Relaxed point defects in YBiGeO5 (Pbca)

Each is one defect in a periodic cell, named by the atoms that it adds and removes. Nearby atoms may have rearranged, and its site needn't be the most stable one. Unless it was free, the lattice is the bulk crystal's, which may come from another functional.

One O vacancy (Bi16Ge16O79Y16, charge +2), loosely relaxed in r2SCAN:
127
Lattice="-10.7029 0 0 0 0 -11.0656 0 -15.2741 0" pbc="T T T"
O -9.062 -13.323 -10.791
O -3.701 -13.31 -10.752
O -9.71 -5.713 -10.767
O -4.352 -5.706 -10.793
O -9.076 -8.593 -10.619
O -3.726 -8.606 -10.623
O -9.63 -0.925 -10.612
O -4.273 -0.932 -10.586
Ge -10.643 -9.105 -9.985
Ge -5.324 -9.106 -10.028
Ge -8.066 -1.468 -9.972
Ge -2.699 -1.47 -9.963
Y -10.644 -14.442 -9.502
Y -5.289 -14.438 -9.509
Y -8.085 -6.799 -9.507
Y -2.745 -6.815 -9.519
Bi -5.134 -3.989 -9.458
Bi -8.235 -11.652 -9.448
Bi -2.906 -11.6 -9.423
Bi -10.489 -4.011 -9.438
O -10.367 -10.703 -9.24
O -5.023 -10.668 -9.201
O -3.027 -3.047 -9.184
O -8.405 -3.011 -9.136
O -6.137 -7.958 -8.981
O -0.79 -7.974 -8.964
O -7.209 -0.319 -8.953
O -1.886 -0.343 -8.871
O -6.678 -12.942 -8.457
O -6.69 -5.309 -8.476
O -1.348 -5.319 -8.461
O -1.331 -12.943 -8.43
O -4.03 -5.328 -8.159
O -9.359 -12.956 -8.133
O -4.022 -12.909 -8.123
O -9.374 -5.298 -8.116
O -8.819 -7.967 -7.657
O -9.79 -0.365 -7.732
O -3.444 -7.952 -7.649
O -4.546 -0.294 -7.645
O -7.709 -10.678 -7.415
O -2.319 -10.666 -7.414
O -5.662 -3.033 -7.412
O -0.44 -2.985 -7.413
Bi -5.6 -11.586 -7.166
Bi -0.192 -11.575 -7.194
Bi -7.777 -4.008 -7.152
Bi -2.511 -4.045 -7.167
Y -7.912 -14.444 -7.119
Y -2.679 -14.362 -7.12
Y -5.413 -6.821 -7.112
Y -0.067 -6.805 -7.096
Ge -10.558 -1.511 -6.669
Ge -7.986 -9.103 -6.61
Ge -2.629 -9.102 -6.603
Ge -5.332 -1.473 -6.602
O -6.385 -8.616 -6.023
O -1.031 -8.608 -6.004
O -6.893 -0.916 -5.966
O -6.415 -13.291 -5.779
O -7.015 -5.732 -5.825
O -1.675 -5.716 -5.82
O -1.176 -0.532 -5.836
O -1.098 -13.096 -5.679
O -9.566 -2.002 -5.288
O -4.212 -1.936 -5.285
O -8.981 -9.558 -5.199
O -3.678 -9.561 -5.237
O -9.21 -14.394 -5.125
O -3.744 -14.326 -5.071
O -9.662 -6.686 -5.075
O -4.31 -6.673 -5.078
Ge -0.243 -14.413 -4.888
Ge -5.334 -13.807 -4.459
Ge -8.073 -6.177 -4.465
Ge -2.726 -6.165 -4.457
Y -10.652 -8.453 -3.988
Y -5.291 -8.447 -3.997
Y -8.042 -0.84 -3.959
Bi -2.947 -11.296 -3.927
Bi -8.18 -11.242 -3.876
Bi -10.474 -3.662 -3.893
Bi -5.119 -3.65 -3.894
Y -2.823 -0.813 -3.855
O -5.033 -12.25 -3.631
O -8.388 -4.623 -3.636
O -3.033 -4.612 -3.618
O -6.11 -14.975 -3.405
O -7.271 -7.355 -3.433
O -1.918 -7.344 -3.433
O -0.864 -14.848 -3.319
O -6.693 -10.021 -2.999
O -1.324 -10.022 -2.98
O -6.692 -2.333 -2.921
O -1.348 -2.303 -2.939
O -9.407 -10.037 -2.603
O -4.039 -9.97 -2.602
O -9.376 -2.319 -2.612
O -4.033 -2.318 -2.577
O -8.788 -14.957 -2.126
O -3.496 -14.929 -2.076
O -9.94 -7.346 -2.11
O -4.588 -7.32 -2.131
O -7.672 -12.24 -1.886
O -2.351 -12.219 -1.856
O -5.722 -4.614 -1.919
O -0.352 -4.615 -1.894
Bi -5.544 -11.314 -1.603
Y -7.98 -8.453 -1.566
Y -2.659 -8.446 -1.587
Bi -7.815 -3.643 -1.625
Bi -2.439 -3.625 -1.609
Bi -0.306 -11.218 -1.53
Y -5.439 -0.836 -1.513
Y -0.043 -0.814 -1.541
Ge -7.995 -13.804 -1.069
Ge -5.404 -6.166 -1.087
Ge -0.045 -6.177 -1.073
Ge -2.651 -13.789 -1.039
O -6.99 -6.692 -0.482
O -1.623 -6.719 -0.47
O -6.411 -14.307 -0.449
O -1.075 -14.317 -0.427
O -6.35 -9.564 -0.353
O -0.994 -9.596 -0.311
O -7.017 -1.951 -0.266
O -1.648 -1.912 -0.271

One O vacancy (Bi16Ge16O79Y16, charge +1, atomic moments summing to 0.7 μB), loosely relaxed in r2SCAN:
127
Lattice="-10.7029 0 0 0 0 -11.0656 0 -15.2741 0" pbc="T T T"
O -9.056 -13.35 -10.779
O -9.712 -5.69 -10.751
O -4.334 -5.696 -10.796
O -3.683 -13.323 -10.748
O -9.078 -8.572 -10.615
O -3.72 -8.608 -10.612
O -9.632 -0.934 -10.61
O -4.278 -0.94 -10.585
Ge -10.663 -9.114 -10.037
Ge -5.318 -9.106 -10.011
Ge -8.063 -1.47 -9.976
Ge -2.702 -1.473 -9.96
Y -10.648 -14.439 -9.502
Y -5.283 -14.43 -9.512
Bi -8.252 -11.644 -9.458
Y -8.091 -6.805 -9.501
Y -2.738 -6.825 -9.521
Bi -5.135 -3.999 -9.455
Bi -2.899 -11.598 -9.433
Bi -10.492 -4.001 -9.422
O -10.358 -10.68 -9.221
O -5.01 -10.659 -9.174
O -3.029 -3.049 -9.178
O -8.402 -3.012 -9.138
O -0.784 -7.977 -8.981
O -6.131 -7.949 -8.97
O -7.203 -0.325 -8.956
O -1.887 -0.344 -8.872
O -6.681 -12.94 -8.465
O -6.693 -5.308 -8.47
O -1.35 -5.32 -8.454
O -1.33 -12.939 -8.435
O -4.032 -5.335 -8.157
O -9.361 -12.955 -8.131
O -4.02 -12.908 -8.121
O -9.379 -5.289 -8.104
O -9.792 -0.373 -7.737
O -4.544 -0.298 -7.65
O -8.809 -7.952 -7.645
O -3.45 -7.951 -7.649
O -7.712 -10.673 -7.433
O -2.311 -10.659 -7.423
O -5.656 -3.037 -7.413
O -0.455 -2.972 -7.4
Bi -5.61 -11.592 -7.155
Bi -0.192 -11.558 -7.194
Bi -2.516 -4.051 -7.157
Y -7.913 -14.447 -7.128
Y -2.674 -14.358 -7.12
Y -5.418 -6.832 -7.1
Y -0.068 -6.822 -7.102
Bi -7.778 -4.003 -7.148
Ge -10.565 -1.498 -6.653
Ge -8.008 -9.114 -6.599
Ge -2.639 -9.103 -6.601
Ge -5.33 -1.475 -6.605
O -6.411 -8.613 -6.01
O -1.05 -8.59 -5.997
O -6.898 -0.934 -5.974
O -6.4 -13.328 -5.799
O -7.005 -5.716 -5.822
O -1.679 -5.72 -5.814
O -1.174 -0.52 -5.821
O -1.113 -13.105 -5.701
O -3.7 -9.575 -5.253
O -9.564 -2.019 -5.288
O -4.208 -1.939 -5.29
O -9.061 -9.574 -5.238
O -9.21 -14.425 -5.14
O -3.741 -14.338 -5.074
O -9.655 -6.671 -5.082
O -4.313 -6.688 -5.068
Ge -0.238 -14.375 -4.862
Ge -5.328 -13.806 -4.459
Ge -8.067 -6.169 -4.467
Ge -2.73 -6.176 -4.449
Y -5.31 -8.484 -3.981
Y -10.645 -8.435 -3.968
Y -8.041 -0.847 -3.963
Bi -8.341 -11.294 -3.86
Bi -2.921 -11.297 -3.923
Bi -10.476 -3.666 -3.889
Bi -5.115 -3.653 -3.896
Y -2.818 -0.811 -3.862
O -5.014 -12.26 -3.633
O -8.381 -4.609 -3.645
O -3.035 -4.617 -3.617
O -6.105 -14.984 -3.412
O -7.256 -7.33 -3.431
O -1.91 -7.332 -3.414
O -0.865 -14.859 -3.31
O -6.723 -10.006 -2.961
O -1.324 -10.006 -3.002
O -6.688 -2.337 -2.921
O -1.35 -2.304 -2.939
O -4.027 -9.968 -2.613
O -9.378 -9.89 -2.574
O -9.373 -2.324 -2.611
O -4.032 -2.318 -2.583
O -8.777 -14.98 -2.12
O -3.49 -14.942 -2.073
O -9.912 -7.272 -2.122
O -4.586 -7.336 -2.12
O -7.688 -12.245 -1.87
O -2.344 -12.23 -1.875
O -5.709 -4.615 -1.922
O -0.351 -4.584 -1.871
Bi -0.203 -11.318 -1.685
Bi -5.584 -11.286 -1.639
Y -2.629 -8.487 -1.58
Y -7.964 -8.442 -1.561
Bi -7.809 -3.653 -1.627
Bi -2.443 -3.626 -1.608
Y -5.437 -0.836 -1.516
Y -0.042 -0.82 -1.539
Ge -7.995 -13.812 -1.068
Ge -5.389 -6.168 -1.085
Ge -0.044 -6.156 -1.062
Ge -2.642 -13.787 -1.05
O -6.98 -6.655 -0.461
O -1.624 -6.7 -0.472
O -6.411 -14.322 -0.448
O -1.073 -14.334 -0.43
O -0.98 -9.599 -0.359
O -6.359 -9.556 -0.316
O -7.014 -1.96 -0.267
O -1.649 -1.92 -0.266

One Y vacancy (Bi16Ge16O80Y15, charge -3), loosely relaxed in r2SCAN:
127
Lattice="-10.7029 0 0 0 0 -11.0656 0 -15.2741 0" pbc="T T T"
O -8.993 -13.261 -10.812
O -3.717 -13.327 -10.838
O -4.37 -5.686 -10.773
O -9.576 -1.51 -10.768
O -9.684 -5.712 -10.748
O -4.298 -0.957 -10.665
O -9.102 -8.584 -10.589
O -3.742 -8.549 -10.624
Ge -10.695 -9.11 -9.993
Ge -5.307 -9.125 -9.998
Ge -8.017 -1.55 -9.995
Ge -2.735 -1.477 -9.996
Y -5.263 -14.466 -9.525
Y -8.09 -6.815 -9.479
Y -2.75 -6.775 -9.513
Bi -8.332 -11.688 -9.425
Bi -2.801 -11.709 -9.442
Bi -5.177 -3.989 -9.424
Bi -10.406 -3.914 -9.436
O -3.07 -3.094 -9.258
O -10.448 -10.661 -9.167
O -4.968 -10.682 -9.216
O -8.226 -3.131 -9.141
O -6.121 -7.965 -8.95
O -0.792 -7.93 -8.96
O -7.207 -0.358 -9.007
O -2.02 -0.418 -8.862
O -6.68 -12.96 -8.537
O -1.341 -5.292 -8.5
O -1.375 -12.904 -8.366
O -6.692 -5.351 -8.406
O -4.01 -12.998 -8.191
O -9.361 -5.308 -8.109
O -4.03 -5.307 -8.141
O -9.266 -12.769 -7.871
O -8.81 -7.938 -7.626
O -3.447 -7.886 -7.642
O -9.735 -0.51 -7.632
O -4.612 -0.32 -7.636
O -7.572 -10.587 -7.428
O -2.45 -10.634 -7.418
O -5.681 -3.062 -7.372
O -0.33 -3.087 -7.398
Y -8.046 -14.488 -7.189
Y -2.522 -14.477 -7.171
Bi -5.553 -11.675 -7.225
Bi -2.455 -3.968 -7.222
Bi -0.255 -11.659 -7.126
Y -5.41 -6.793 -7.085
Y -0.074 -6.782 -7.106
Bi -7.802 -3.998 -7.114
Ge -7.968 -9.087 -6.591
Ge -2.66 -9.075 -6.615
Ge -10.698 -1.499 -6.615
Ge -5.401 -1.468 -6.585
O -1.069 -8.561 -5.995
O -6.415 -8.508 -5.95
O -6.997 -0.997 -5.985
O -1.581 -0.992 -5.985
O -6.363 -13.373 -5.878
O -0.996 -13.366 -5.78
O -7.001 -5.697 -5.767
O -1.684 -5.687 -5.849
O -9.026 -9.53 -5.224
O -3.702 -9.475 -5.224
O -9.696 -1.989 -5.207
O -4.34 -1.922 -5.221
O -9.052 -14.324 -5.062
O -3.713 -14.322 -5.109
O -9.66 -6.669 -5.064
O -4.312 -6.639 -5.056
Ge -5.305 -13.808 -4.515
Ge -2.714 -6.136 -4.47
Ge -10.639 -13.839 -4.445
Ge -8.083 -6.149 -4.426
Bi -2.914 -11.241 -3.959
Y -10.645 -8.466 -3.973
Y -5.309 -8.427 -3.957
Y -8.112 -0.812 -3.978
Y -2.702 -0.808 -3.984
Bi -8.249 -11.287 -3.911
Bi -10.505 -3.604 -3.883
Bi -5.139 -3.626 -3.885
O -5.003 -12.225 -3.704
O -10.334 -12.283 -3.599
O -8.399 -4.597 -3.613
O -3.014 -4.582 -3.647
O -6.139 -14.944 -3.464
O -0.724 -15.029 -3.439
O -7.283 -7.314 -3.378
O -1.899 -7.296 -3.427
O -1.335 -9.96 -2.958
O -6.689 -9.956 -2.947
O -6.706 -2.308 -2.933
O -1.346 -2.313 -2.896
O -9.37 -9.996 -2.58
O -4.02 -9.927 -2.631
O -9.379 -2.292 -2.61
O -4.018 -2.322 -2.591
O -3.53 -14.898 -2.212
O -8.753 -14.973 -2.068
O -9.944 -7.32 -2.101
O -4.576 -7.287 -2.112
O -7.589 -12.281 -1.986
O -2.422 -12.176 -1.954
O -5.748 -4.602 -1.888
O -0.337 -4.58 -1.828
Bi -5.55 -11.286 -1.658
Bi -0.275 -11.339 -1.621
Y -2.616 -8.454 -1.57
Bi -7.861 -3.557 -1.589
Bi -2.451 -3.612 -1.599
Y -5.417 -0.804 -1.593
Y -7.988 -8.491 -1.542
Y -0.038 -0.737 -1.394
Ge -7.952 -13.777 -1.054
Ge -2.677 -13.779 -1.147
Ge -5.418 -6.151 -1.068
Ge -0.035 -6.154 -1.047
O -1.078 -14.231 -0.671
O -6.36 -14.321 -0.485
O -1.63 -6.678 -0.465
O -6.985 -6.704 -0.443
O -6.35 -9.561 -0.316
O -1.014 -9.538 -0.323
O -1.685 -1.941 -0.291
O -6.873 -2.001 -0.25

One Y vacancy (Bi16Ge16O80Y15, charge -2, atomic moments summing to 0.9 μB), loosely relaxed in r2SCAN:
127
Lattice="-10.7029 0 0 0 0 -11.0656 0 -15.2741 0" pbc="T T T"
O -3.71 -13.333 -10.829
O -8.979 -13.191 -10.796
O -9.682 -5.708 -10.757
O -4.358 -5.681 -10.787
O -9.588 -1.454 -10.746
O -4.306 -0.957 -10.658
O -9.089 -8.582 -10.603
O -3.759 -8.556 -10.639
Ge -10.674 -9.094 -9.996
Ge -5.314 -9.128 -9.991
Ge -8.023 -1.54 -9.993
Ge -2.739 -1.481 -9.993
Y -5.253 -14.483 -9.525
Bi -2.802 -11.712 -9.467
Y -8.082 -6.791 -9.498
Y -2.755 -6.777 -9.519
Bi -5.172 -3.987 -9.43
Bi -10.415 -3.91 -9.433
Bi -8.372 -11.713 -9.294
O -3.075 -3.094 -9.252
O -4.943 -10.68 -9.203
O -10.331 -10.612 -9.096
O -8.236 -3.114 -9.135
O -6.122 -7.957 -8.955
O -0.797 -7.945 -8.957
O -7.219 -0.329 -9.014
O -2.024 -0.417 -8.862
O -6.689 -12.919 -8.555
O -1.344 -5.295 -8.503
O -1.367 -12.89 -8.363
O -6.693 -5.344 -8.413
O -4.016 -12.986 -8.182
O -9.364 -5.298 -8.113
O -4.033 -5.312 -8.146
O -9.266 -12.747 -7.755
O -8.825 -7.919 -7.662
O -3.459 -7.898 -7.655
O -7.516 -10.507 -7.601
O -9.753 -0.486 -7.618
O -4.618 -0.315 -7.635
O -2.447 -10.629 -7.431
O -5.681 -3.058 -7.377
O -0.343 -3.079 -7.4
Y -8.045 -14.526 -7.153
Y -2.524 -14.494 -7.17
Bi -5.504 -11.66 -7.226
Bi -2.461 -3.972 -7.219
Bi -0.323 -11.648 -7.051
Y -5.411 -6.793 -7.093
Y -0.08 -6.772 -7.112
Bi -7.802 -3.999 -7.115
Ge -7.986 -9.069 -6.641
Ge -2.67 -9.072 -6.617
Ge -10.701 -1.5 -6.609
Ge -5.396 -1.472 -6.582
O -1.079 -8.563 -6
O -6.43 -8.546 -5.974
O -6.99 -0.992 -5.973
O -1.574 -0.974 -5.97
O -6.354 -13.363 -5.9
O -1.018 -13.364 -5.759
O -7.001 -5.711 -5.776
O -1.68 -5.69 -5.847
O -9.044 -9.596 -5.311
O -3.719 -9.504 -5.241
O -9.689 -1.995 -5.209
O -4.336 -1.922 -5.221
O -3.721 -14.324 -5.109
O -9.649 -6.696 -5.076
O -4.304 -6.663 -5.069
O -9.057 -14.341 -5.047
Ge -5.313 -13.809 -4.521
Ge -2.713 -6.147 -4.472
Ge -10.641 -13.843 -4.435
Ge -8.08 -6.154 -4.432
Y -10.643 -8.469 -3.99
Y -5.306 -8.434 -3.965
Y -8.116 -0.826 -3.964
Y -2.705 -0.811 -3.978
Bi -8.236 -11.283 -3.925
Bi -2.92 -11.252 -3.949
Bi -10.505 -3.61 -3.882
Bi -5.137 -3.632 -3.891
O -5.015 -12.224 -3.709
O -10.318 -12.273 -3.623
O -8.4 -4.605 -3.615
O -3.023 -4.595 -3.648
O -6.156 -14.927 -3.454
O -0.735 -15.012 -3.416
O -7.28 -7.328 -3.394
O -1.896 -7.31 -3.432
O -1.333 -9.96 -2.953
O -6.683 -9.954 -2.938
O -6.703 -2.309 -2.931
O -1.348 -2.319 -2.899
O -9.364 -9.981 -2.621
O -4.017 -9.933 -2.628
O -9.378 -2.295 -2.602
O -4.02 -2.325 -2.592
O -3.523 -14.901 -2.197
O -9.943 -7.332 -2.106
O -4.569 -7.298 -2.123
O -8.772 -14.95 -2.037
O -7.613 -12.245 -1.963
O -2.4 -12.187 -1.947
O -5.747 -4.609 -1.899
O -0.344 -4.591 -1.839
Bi -5.544 -11.283 -1.656
Bi -0.263 -11.333 -1.65
Y -7.981 -8.488 -1.553
Y -2.61 -8.461 -1.57
Bi -7.853 -3.566 -1.592
Bi -2.456 -3.623 -1.603
Y -5.412 -0.81 -1.595
Y -0.059 -0.764 -1.392
Ge -7.932 -13.758 -1.069
Ge -2.657 -13.788 -1.136
Ge -5.405 -6.155 -1.079
Ge -0.031 -6.16 -1.054
O -1.066 -14.246 -0.635
O -6.359 -14.295 -0.477
O -6.968 -6.72 -0.454
O -1.617 -6.703 -0.462
O -6.392 -9.618 -0.268
O -1.012 -9.589 -0.284
O -6.887 -1.982 -0.255
O -1.699 -1.95 -0.291

One Bi vacancy (Bi15Ge16O80Y16, charge -3), loosely relaxed in r2SCAN:
127
Lattice="-10.7029 0 0 0 0 -11.0656 0 -15.2741 0" pbc="T T T"
O -9.458 -5.729 -10.993
O -3.676 -13.343 -10.772
O -4.281 -5.65 -10.817
O -9.019 -13.318 -10.749
O -9.115 -8.646 -10.632
O -3.773 -8.578 -10.634
O -9.635 -0.893 -10.6
O -4.296 -0.931 -10.602
Ge -10.689 -9.144 -9.995
Ge -5.346 -9.087 -9.993
Ge -8.064 -1.489 -10.011
Ge -2.702 -1.477 -10.008
Y -10.627 -14.463 -9.485
Y -5.293 -14.461 -9.5
Y -8.167 -6.763 -9.516
Y -2.726 -6.752 -9.503
Bi -8.244 -11.619 -9.408
Bi -2.902 -11.626 -9.439
Bi -5.193 -3.964 -9.364
O -8.104 -3.119 -9.377
O -10.388 -10.735 -9.215
O -5.012 -10.667 -9.191
O -3.011 -3.026 -9.215
O -7.272 -0.295 -8.965
O -1.907 -0.298 -8.966
O -0.854 -8.054 -8.947
O -6.18 -7.981 -8.923
O -6.676 -12.95 -8.462
O -1.342 -12.95 -8.46
O -6.709 -5.315 -8.491
O -1.367 -5.469 -8.414
O -4.009 -12.956 -8.144
O -9.362 -12.947 -8.114
O -4.05 -5.301 -8.14
O -9.28 -5.575 -8.023
O -8.929 -8.185 -7.755
O -3.51 -7.969 -7.666
O -9.93 -0.306 -7.607
O -4.583 -0.303 -7.626
O -7.667 -10.737 -7.351
O -2.367 -10.687 -7.411
Bi -8.115 -3.997 -7.386
O -5.708 -3.03 -7.389
Bi -2.243 -4 -7.271
Bi -5.558 -11.628 -7.161
Bi -0.235 -11.624 -7.168
O -0.176 -3.104 -7.249
Y -7.958 -14.455 -7.084
Y -2.611 -14.462 -7.095
Y -0.074 -6.803 -7.144
Y -5.456 -6.728 -7.108
Ge -8.023 -9.134 -6.613
Ge -2.682 -9.101 -6.621
Ge -5.395 -1.49 -6.597
Ge -0.02 -1.494 -6.563
O -1.098 -8.627 -5.99
O -6.466 -8.549 -5.991
O -6.955 -0.901 -5.966
O -1.618 -0.929 -5.991
O -6.339 -13.334 -5.828
O -0.998 -13.344 -5.832
O -6.994 -5.622 -5.794
O -1.578 -5.661 -5.717
O -3.743 -9.586 -5.264
O -9.062 -9.616 -5.237
O -4.357 -1.885 -5.201
O -9.043 -14.264 -5.053
O -3.703 -14.296 -5.06
O -9.602 -6.745 -5.092
O -4.28 -6.683 -5.097
O -9.706 -1.796 -5.124
Ge -10.65 -13.798 -4.464
Ge -5.294 -13.791 -4.461
Ge -2.708 -6.15 -4.453
Ge -8.046 -6.147 -4.48
Y -10.656 -8.452 -3.997
Y -5.298 -8.421 -3.981
Y -2.723 -0.846 -3.967
Bi -8.246 -11.274 -3.901
Bi -2.902 -11.249 -3.906
Bi -10.457 -3.638 -3.916
Bi -5.151 -3.644 -3.905
Y -8.064 -0.82 -3.94
O -10.363 -12.225 -3.662
O -5.002 -12.222 -3.652
O -8.412 -4.646 -3.561
O -3.069 -4.638 -3.57
O -6.113 -14.924 -3.399
O -0.77 -14.937 -3.409
O -1.941 -7.369 -3.441
O -7.243 -7.305 -3.412
O -1.334 -9.967 -2.932
O -6.686 -9.943 -2.933
O -6.694 -2.332 -2.948
O -1.334 -2.332 -2.946
O -9.36 -9.974 -2.6
O -4.01 -9.942 -2.604
O -4.012 -2.33 -2.586
O -9.366 -2.334 -2.547
O -9.993 -7.379 -2.157
O -8.807 -14.911 -2.113
O -3.434 -14.945 -2.12
O -4.537 -7.293 -2.148
O -0.405 -4.665 -1.992
O -7.679 -12.22 -1.865
O -2.335 -12.232 -1.89
O -5.728 -4.613 -1.903
Bi -0.218 -11.274 -1.63
Bi -5.579 -11.247 -1.62
Y -8.001 -8.414 -1.56
Y -2.595 -8.433 -1.555
Bi -2.425 -3.656 -1.605
Y -5.394 -0.831 -1.568
Bi -7.827 -3.64 -1.549
Y -0.045 -0.833 -1.548
Ge -2.622 -13.796 -1.069
Ge -10.687 -6.153 -1.065
Ge -5.346 -6.154 -1.073
Ge -7.974 -13.787 -1.05
O -6.373 -14.271 -0.463
O -1.025 -14.278 -0.458
O -1.571 -6.709 -0.458
O -6.876 -6.768 -0.445
O -7.064 -1.787 -0.4
O -1.696 -1.847 -0.356
O -6.402 -9.598 -0.279
O -1.047 -9.623 -0.289

One Bi vacancy (Bi15Ge16O80Y16, charge -2, atomic moments summing to 0.8 μB), loosely relaxed in r2SCAN:
127
Lattice="-10.7029 0 0 0 0 -11.0656 0 -15.2741 0" pbc="T T T"
O -9.472 -5.72 -10.955
O -3.677 -13.351 -10.77
O -9.026 -13.323 -10.754
O -4.293 -5.669 -10.796
O -9.108 -8.647 -10.627
O -3.754 -8.568 -10.624
O -9.643 -0.903 -10.595
O -4.309 -0.942 -10.599
Ge -10.689 -9.149 -10.003
Ge -5.331 -9.09 -9.998
Ge -8.067 -1.478 -10.011
Ge -2.712 -1.475 -10.006
Y -8.126 -6.798 -9.589
Y -10.629 -14.463 -9.485
Y -5.3 -14.458 -9.502
Y -2.716 -6.772 -9.505
Bi -8.247 -11.623 -9.423
Bi -2.897 -11.639 -9.44
Bi -5.165 -3.981 -9.371
O -8.098 -3.106 -9.355
O -10.371 -10.716 -9.189
O -5 -10.664 -9.192
O -3.03 -3.021 -9.194
O -7.277 -0.289 -8.963
O -1.909 -0.305 -8.964
O -0.838 -8.058 -8.936
O -6.156 -7.965 -8.936
O -1.341 -12.955 -8.46
O -6.682 -12.939 -8.462
O -6.764 -5.323 -8.468
O -1.292 -5.447 -8.419
O -4.014 -12.958 -8.139
O -9.36 -12.943 -8.114
O -9.375 -5.517 -8.101
O -4.025 -5.305 -8.136
O -8.856 -8.022 -7.701
O -3.487 -7.959 -7.654
O -9.925 -0.31 -7.607
O -4.588 -0.321 -7.636
O -7.668 -10.676 -7.395
O -2.369 -10.697 -7.409
Bi -8.029 -3.899 -7.359
O -5.757 -3.035 -7.39
Bi -2.22 -3.977 -7.256
O -0.157 -3.108 -7.268
Bi -5.56 -11.624 -7.169
Bi -0.236 -11.639 -7.159
Y -2.615 -14.47 -7.096
Y -7.961 -14.446 -7.081
Y -0.13 -6.876 -7.093
Y -5.448 -6.737 -7.099
Ge -8.003 -9.099 -6.609
Ge -2.686 -9.12 -6.614
Ge -5.404 -1.49 -6.595
Ge -0.01 -1.495 -6.563
O -1.1 -8.649 -5.974
O -6.44 -8.54 -5.989
O -1.617 -0.955 -5.999
O -6.966 -0.911 -5.968
O -1.001 -13.36 -5.834
O -6.342 -13.331 -5.83
O -7.048 -5.628 -5.829
O -1.612 -5.686 -5.75
O -9.056 -9.587 -5.252
O -3.745 -9.589 -5.256
O -4.35 -1.915 -5.223
O -9.046 -14.269 -5.05
O -3.711 -14.313 -5.066
O -9.632 -6.725 -5.095
O -4.298 -6.678 -5.085
O -9.694 -1.82 -5.135
Ge -10.654 -13.804 -4.463
Ge -5.298 -13.795 -4.465
Ge -2.719 -6.153 -4.452
Ge -8.066 -6.146 -4.48
Y -10.656 -8.459 -3.976
Y -5.295 -8.431 -3.974
Y -2.725 -0.848 -3.97
Bi -8.251 -11.276 -3.909
Bi -2.904 -11.26 -3.903
Bi -10.461 -3.638 -3.902
Bi -5.15 -3.644 -3.9
Y -8.07 -0.819 -3.935
O -10.37 -12.224 -3.669
O -5.001 -12.229 -3.651
O -8.411 -4.641 -3.569
O -3.056 -4.624 -3.593
O -6.116 -14.929 -3.405
O -0.771 -14.947 -3.412
O -1.935 -7.358 -3.437
O -7.25 -7.308 -3.428
O -6.688 -9.951 -2.938
O -1.335 -9.97 -2.929
O -6.695 -2.334 -2.945
O -1.335 -2.332 -2.939
O -9.364 -9.974 -2.609
O -4.01 -9.949 -2.598
O -4.014 -2.328 -2.595
O -9.368 -2.335 -2.547
O -3.434 -14.952 -2.118
O -8.812 -14.917 -2.109
O -9.977 -7.366 -2.143
O -4.532 -7.294 -2.145
O -0.403 -4.661 -1.971
O -7.688 -12.222 -1.878
O -2.334 -12.238 -1.889
O -5.713 -4.605 -1.888
Bi -5.581 -11.26 -1.625
Bi -0.22 -11.289 -1.636
Y -7.992 -8.434 -1.578
Y -2.595 -8.443 -1.557
Bi -2.431 -3.65 -1.609
Bi -7.825 -3.635 -1.554
Y -5.397 -0.827 -1.57
Y -0.051 -0.835 -1.544
Ge -7.98 -13.788 -1.054
Ge -2.624 -13.802 -1.069
Ge -10.688 -6.15 -1.054
Ge -5.342 -6.154 -1.076
O -6.377 -14.268 -0.467
O -1.027 -14.283 -0.458
O -6.884 -6.764 -0.467
O -1.562 -6.72 -0.439
O -7.064 -1.795 -0.391
O -6.386 -9.588 -0.286
O -1.044 -9.629 -0.289
O -1.704 -1.861 -0.347
